Relaxed crystal structures

ScI3 (P63/mmc), relaxed in r2SCAN+D4:
{"group": "P6_3/mmc", "cell": {"a": 10.601, "c": 3.801}, "sites": [["Sc", "2c", "1/3", "2/3", 0.25], ["I", "6h", 0.7868, 0.5736, 0.25]]}

LuI3 (P63/mmc), relaxed in r2SCAN+D4:
{"group": "P6_3/mmc", "cell": {"a": 10.729, "c": 3.916}, "sites": [["Lu", "2c", "1/3", "2/3", 0.25], ["I", "6h", 0.7888, 0.5776, 0.25]]}

LuCl3 (P63/mmc), relaxed in r2SCAN+D4:
{"group": "P6_3/mmc", "cell": {"a": 9.209, "c": 3.489}, "sites": [["Lu", "2c", "1/3", "2/3", 0.25], ["Cl", "6h", 0.7878, 0.5756, 0.25]]}

SbI3 (P63/mmc), relaxed in r2SCAN+D4:
{"group": "P6_3/mmc", "cell": {"a": 10.597, "c": 4.046}, "sites": [["Sb", "2c", "1/3", "2/3", 0.25], ["I", "6h", 0.7924, 0.5848, 0.25]]}

SbBr3 (P63/mmc), relaxed in r2SCAN+D4:
{"group": "P6_3/mmc", "cell": {"a": 9.714, "c": 3.778}, "sites": [["Sb", "2c", "1/3", "2/3", 0.25], ["Br", "6h", 0.7931, 0.5862, 0.25]]}

AsI3 (P63/mmc), relaxed in r2SCAN+D4:
{"group": "P6_3/mmc", "cell": {"a": 10.453, "c": 3.854}, "sites": [["As", "2c", "1/3", "2/3", 0.25], ["I", "6h", 0.7878, 0.5756, 0.25]]}

SbCl3 (P63/mmc), relaxed in r2SCAN+D4:
{"group": "P6_3/mmc", "cell": {"a": 9.095, "c": 3.626}, "sites": [["Sb", "2c", "1/3", "2/3", 0.25], ["Cl", "6h", 0.7928, 0.5856, 0.25]]}

Li3Sb (P63/mmc), relaxed in r2SCAN+D4:
{"group": "P6_3/mmc", "cell": {"a": 6.004, "c": 4.747}, "sites": [["Sb", "2c", "1/3", "2/3", 0.25], ["Li", "6h", 0.8182, 0.6364, 0.25]]}

Ar3Hg (P63/mmc), relaxed in r2SCAN+D3:
{"group": "P6_3/mmc", "cell": {"a": 11.439, "c": 3.674}, "sites": [["Hg", "2c", "1/3", "2/3", 0.25], ["Ar", "6h", 0.839, 0.678, 0.25]]}

HgXe3 (P63/mmc), relaxed in r2SCAN+D4:
{"group": "P6_3/mmc", "cell": {"a": 12.591, "c": 4.37}, "sites": [["Hg", "2c", "1/3", "2/3", 0.25], ["Xe", "6h", 0.8248, 0.6496, 0.25]]}

GaBr3 (P63/mmc), relaxed in r2SCAN+D4:
{"group": "P6_3/mmc", "cell": {"a": 9.545, "c": 3.411}, "sites": [["Ga", "2c", "1/3", "2/3", 0.25], ["Br", "6h", 0.7839, 0.5678, 0.25]]}

BI3 (P63/mmc), relaxed in r2SCAN+D4:
{"group": "P6_3/mmc", "cell": {"a": 10.389, "c": 4.58}, "sites": [["B", "2c", "1/3", "2/3", 0.25], ["I", "6h", 0.2157, 0.4314, 0.25]]}

BI3 (P63/mmc), relaxed in r2SCAN+rVV10:
{"group": "P6_3/mmc", "cell": {"a": 10.253, "c": 4.482}, "sites": [["B", "2c", "1/3", "2/3", 0.25], ["I", "6h", 0.2142, 0.4284, 0.25]]}
